Relaxed surfaces of V3O7 (C2)

Miller indices refer to the conventional cell with roughly a = 19.4 Å, b = 3.6 Å, c = 21.4 Å, beta = 111.5°. A slab's termination, or an adsorbate's site, needn't be the most stable one. Unless it was free, the lattice is the bulk crystal's, which may come from another functional.

A (001) slab (42 O and 18 V atoms, net moment 5.9 μB), relaxed in r2SCAN:
60
Lattice="3.6052 0 0 -1.8026 9.7012 0 0 0 32.5122" pbc="T T F"
O 1.795 0.793 7.316
O -0.006 2.908 7.32
O 1.785 4.85 7.296
O -0.006 6.792 7.319
O 1.795 8.907 7.316
V -0.01 1.272 7.737
V 0.071 4.85 7.734
V -0.01 8.428 7.737
O -0.004 1.235 9.364
O 0.045 4.85 9.361
O -0.004 8.465 9.364
O 1.808 0.837 11.309
V 0 1.29 11.349
O 1.865 4.85 11.313
O 1.808 8.862 11.309
O 0.024 2.948 11.369
V 0.25 4.85 11.38
O 0.024 6.751 11.369
V 0 8.41 11.35
O 0.007 1.117 13.272
O 0.058 4.851 13.286
O 0.007 8.58 13.272
V 0.013 1.291 14.913
V 0.013 8.408 14.915
V 0.028 4.849 14.953
O 0.02 2.926 15.123
O 0.019 6.774 15.126
O 1.816 0.897 15.318
O 1.816 8.803 15.318
O 1.832 4.85 15.401
O 0.03 4.851 17.111
O 0.013 0.898 17.194
O 0.013 8.804 17.195
O 1.822 2.927 17.386
O 1.822 6.775 17.389
V 1.815 1.293 17.597
V 1.83 4.852 17.559
V 1.815 8.411 17.599
O 1.81 1.121 19.24
O 1.86 4.85 19.226
O 1.81 8.584 19.241
O 1.827 2.95 21.143
V 2.052 4.851 21.132
O 1.827 6.753 21.143
O 0.005 0.839 21.203
V 1.803 1.291 21.162
O 0.063 4.852 21.199
V 1.803 8.411 21.164
O 0.005 8.864 21.203
O 1.799 1.237 23.148
O 1.799 8.466 23.148
O 1.848 4.851 23.151
V 1.792 1.273 24.775
V 1.874 4.851 24.778
V 1.792 8.43 24.776
O -0.007 0.794 25.196
O 1.797 2.909 25.193
O -0.018 4.851 25.216
O 1.797 6.793 25.192
O -0.007 8.908 25.196

A (001) slab (42 O and 18 V atoms, net moment 5.9 μB), relaxed in r2SCAN:
60
Lattice="3.6052 0 0 -1.8026 9.7012 0 0 0 32.6886" pbc="T T F"
O -0.009 1.113 7.34
O 1.794 2.698 7.341
O -0.005 4.806 7.343
O 1.786 6.756 7.274
O -0.005 8.708 7.338
V 0.07 6.752 7.72
V 1.79 0.637 7.758
V -0.012 3.172 7.765
O 0.049 6.755 9.346
O 1.795 0.683 9.392
O -0.007 3.126 9.395
V 1.797 0.609 11.347
O 1.87 6.752 11.29
O 0.025 8.647 11.344
O 0.001 1.076 11.374
O 1.804 2.726 11.371
V -0.005 3.202 11.376
O 0.025 4.862 11.353
V 0.253 6.757 11.351
O 1.801 0.623 13.34
O 0 3.17 13.326
O 0.053 6.763 13.277
V 0.137 6.768 14.931
V 1.798 0.642 14.966
V -0.002 3.176 14.968
O 1.806 2.677 15.211
O 1.817 6.747 15.211
O 0.002 1.077 15.374
O 0.018 4.827 15.396
O 0.017 8.658 15.397
O 1.804 0.821 17.314
O 0.017 2.94 17.291
O 0.018 6.772 17.293
O 1.817 4.852 17.477
O 1.806 8.921 17.478
V -0.004 1.256 17.722
V -0.002 8.423 17.72
V 0.137 4.831 17.758
O -0.001 1.275 19.348
O 0.053 4.835 19.412
O 0 8.428 19.362
O 1.804 0.821 21.314
V -0.006 1.289 21.341
O 0.025 2.952 21.345
V 0.253 4.841 21.338
O 0.025 6.737 21.336
V -0.005 8.397 21.313
O 1.804 8.872 21.318
O 1.87 4.846 21.399
O -0.008 1.214 23.297
O 0.049 4.844 23.343
O -0.007 8.472 23.293
V -0.012 1.26 24.931
V -0.012 8.426 24.923
V 0.07 4.846 24.968
O 1.794 0.785 25.348
O -0.005 6.793 25.345
O 1.794 8.901 25.347
O -0.005 2.891 25.351
O 1.786 4.843 25.415

A (001) slab with CO added as an adsorbate (1 C, 85 O and 36 V atoms, net moment 11.7 μB), relaxed in r2SCAN with the first 60 atoms held:
122
Lattice="7.2104 0 0 -1.8026 9.7012 0 0 0 32.5122" pbc="T T F"
O 1.785 4.85 6.046
O 5.39 4.85 6.046
O 1.795 0.793 6.066
O 5.4 0.793 6.066
O -0.006 2.908 6.07
O 3.599 2.908 6.07
O -0.006 6.792 6.069
O 3.599 6.792 6.069
O 1.795 8.907 6.066
O 5.4 8.907 6.066
V -0.01 1.272 6.487
V 3.595 1.272 6.487
V 0.071 4.85 6.484
V 3.677 4.85 6.484
V -0.01 8.428 6.487
V 3.595 8.428 6.487
O -0.004 1.235 8.114
O 3.601 1.235 8.114
O 0.045 4.85 8.111
O 3.65 4.85 8.111
O -0.004 8.465 8.114
O 3.601 8.465 8.114
O 1.808 0.837 10.059
O 5.413 0.837 10.059
V 0 1.29 10.099
V 3.605 1.29 10.099
O 0.024 2.948 10.119
O 3.63 2.948 10.119
O 1.865 4.85 10.063
O 5.471 4.85 10.063
V 0.25 4.85 10.13
V 3.855 4.85 10.13
O 0.024 6.751 10.119
O 3.63 6.751 10.119
V 0 8.41 10.1
V 3.605 8.41 10.1
O 1.808 8.862 10.059
O 5.413 8.862 10.059
O 0.007 1.117 12.022
O 3.613 1.117 12.022
O 0.058 4.851 12.036
O 3.663 4.851 12.036
O 0.007 8.58 12.022
O 3.613 8.58 12.022
V 0.013 1.291 13.663
V 3.618 1.291 13.663
V 0.028 4.849 13.703
V 3.633 4.849 13.703
V 0.013 8.408 13.665
V 3.618 8.408 13.665
O 0.02 2.926 13.873
O 3.625 2.926 13.873
O 0.019 6.774 13.876
O 3.625 6.774 13.876
O 1.816 0.897 14.068
O 5.421 0.897 14.068
O 1.816 8.803 14.068
O 5.421 8.803 14.068
O 1.832 4.85 14.151
O 5.437 4.85 14.151
O 0.014 0.898 15.944
O 3.619 0.895 15.947
O 0.03 4.851 15.861
O 3.634 4.851 15.861
O 0.015 8.803 15.949
O 3.618 8.804 15.951
O 1.823 2.928 16.146
O 5.426 2.926 16.137
O 1.822 6.777 16.134
O 5.427 6.775 16.138
V 1.816 1.292 16.348
V 5.421 1.291 16.347
V 1.829 4.857 16.313
V 5.434 4.851 16.309
V 1.816 8.41 16.37
V 5.422 8.41 16.352
O 1.814 1.109 17.988
O 5.415 1.116 17.989
O 1.856 4.868 17.975
O 5.463 4.851 17.972
O 1.811 8.564 18.009
O 5.418 8.582 17.993
O 0.009 0.843 19.943
V 1.805 1.292 19.908
V 5.411 1.293 19.91
O 1.831 2.948 19.874
O 5.43 2.95 19.887
O 0.061 4.85 19.933
V 2.05 4.851 19.891
O 3.667 4.856 19.933
V 5.655 4.85 19.886
O 1.827 6.755 19.94
O 5.435 6.753 19.893
V 5.411 8.41 19.917
O 3.614 0.837 19.953
V 1.805 8.413 19.964
O 0.006 8.863 19.966
O 3.616 8.862 19.963
O 1.801 1.25 21.887
O 5.416 1.24 21.886
O 1.843 4.808 21.886
O 5.448 4.85 21.891
O 1.806 8.497 21.937
O 5.41 8.466 21.887
V 1.803 1.27 23.516
V 5.407 1.276 23.514
V 1.86 4.824 23.516
V 5.464 4.849 23.52
V 5.407 8.431 23.516
V 1.803 8.416 23.577
O 0.001 0.8 23.942
O 3.609 0.818 23.934
O 5.419 2.908 23.935
O 1.808 6.759 23.892
O 5.412 6.798 23.941
O -0.013 8.915 23.937
O 3.623 8.912 23.939
O 1.802 2.899 23.955
O -0.007 4.845 23.961
O 3.604 4.839 23.96
C 1.846 8.486 26.156
O 1.925 8.444 27.276

A (001) slab (84 O and 36 V atoms, net moment 11.7 μB), relaxed in r2SCAN with the first 60 atoms held:
120
Lattice="7.2104 0 0 -1.8026 9.7012 0 0 0 32.5122" pbc="T T F"
O 1.785 4.85 6.046
O 5.39 4.85 6.046
O 1.795 0.793 6.066
O 5.4 0.793 6.066
O -0.006 2.908 6.07
O 3.599 2.908 6.07
O -0.006 6.792 6.069
O 3.599 6.792 6.069
O 1.795 8.907 6.066
O 5.4 8.907 6.066
V -0.01 1.272 6.487
V 3.595 1.272 6.487
V 0.071 4.85 6.484
V 3.677 4.85 6.484
V -0.01 8.428 6.487
V 3.595 8.428 6.487
O -0.004 1.235 8.114
O 3.601 1.235 8.114
O 0.045 4.85 8.111
O 3.65 4.85 8.111
O -0.004 8.465 8.114
O 3.601 8.465 8.114
O 1.808 0.837 10.059
O 5.413 0.837 10.059
V 0 1.29 10.099
V 3.605 1.29 10.099
O 0.024 2.948 10.119
O 3.63 2.948 10.119
O 1.865 4.85 10.063
O 5.471 4.85 10.063
V 0.25 4.85 10.13
V 3.855 4.85 10.13
O 0.024 6.751 10.119
O 3.63 6.751 10.119
V 0 8.41 10.1
V 3.605 8.41 10.1
O 1.808 8.862 10.059
O 5.413 8.862 10.059
O 0.007 1.117 12.022
O 3.613 1.117 12.022
O 0.058 4.851 12.036
O 3.663 4.851 12.036
O 0.007 8.58 12.022
O 3.613 8.58 12.022
V 0.013 1.291 13.663
V 3.618 1.291 13.663
V 0.028 4.849 13.703
V 3.633 4.849 13.703
V 0.013 8.408 13.665
V 3.618 8.408 13.665
O 0.02 2.926 13.873
O 3.625 2.926 13.873
O 0.019 6.774 13.876
O 3.625 6.774 13.876
O 1.816 0.897 14.068
O 5.421 0.897 14.068
O 1.816 8.803 14.068
O 5.421 8.803 14.068
O 1.832 4.85 14.151
O 5.437 4.85 14.151
O 0.014 0.897 15.946
O 3.619 0.897 15.946
O 0.03 4.85 15.862
O 3.634 4.85 15.863
O 0.014 8.802 15.945
O 3.619 8.803 15.945
O 1.822 2.927 16.139
O 5.428 2.926 16.138
O 1.822 6.774 16.137
O 5.427 6.774 16.139
V 5.421 1.292 16.35
V 1.83 4.851 16.314
V 5.435 4.85 16.314
V 1.816 1.292 16.35
V 1.816 8.408 16.351
V 5.421 8.409 16.351
O 1.812 1.118 17.992
O 5.417 1.119 17.992
O 5.463 4.85 17.976
O 1.857 4.852 17.976
O 1.811 8.579 17.993
O 5.417 8.581 17.992
V 1.805 1.292 19.917
V 5.41 1.291 19.916
O 1.83 2.948 19.895
O 5.431 2.948 19.897
O 0.061 4.849 19.94
V 5.654 4.85 19.895
V 2.049 4.851 19.895
O 3.667 4.852 19.938
O 1.826 6.753 19.902
O 5.434 6.753 19.897
V 1.805 8.41 19.919
V 5.41 8.409 19.918
O 0.008 0.842 19.951
O 3.613 0.837 19.952
O 0.005 8.862 19.954
O 3.617 8.861 19.952
O 1.806 1.235 21.896
O 5.411 1.232 21.895
O 1.844 4.845 21.898
O 5.449 4.85 21.898
O 1.806 8.476 21.895
O 5.41 8.468 21.896
V 1.801 1.271 23.526
V 5.407 1.27 23.525
V 1.863 4.85 23.528
V 5.469 4.851 23.529
V 1.802 8.432 23.524
V 5.407 8.43 23.526
O 0.002 0.792 23.946
O 3.607 0.794 23.946
O 1.807 2.903 23.944
O 5.413 2.904 23.94
O 1.807 6.797 23.932
O 5.412 6.797 23.942
O 0.002 8.908 23.946
O 3.607 8.908 23.946
O -0.007 4.851 23.966
O 3.598 4.85 23.967
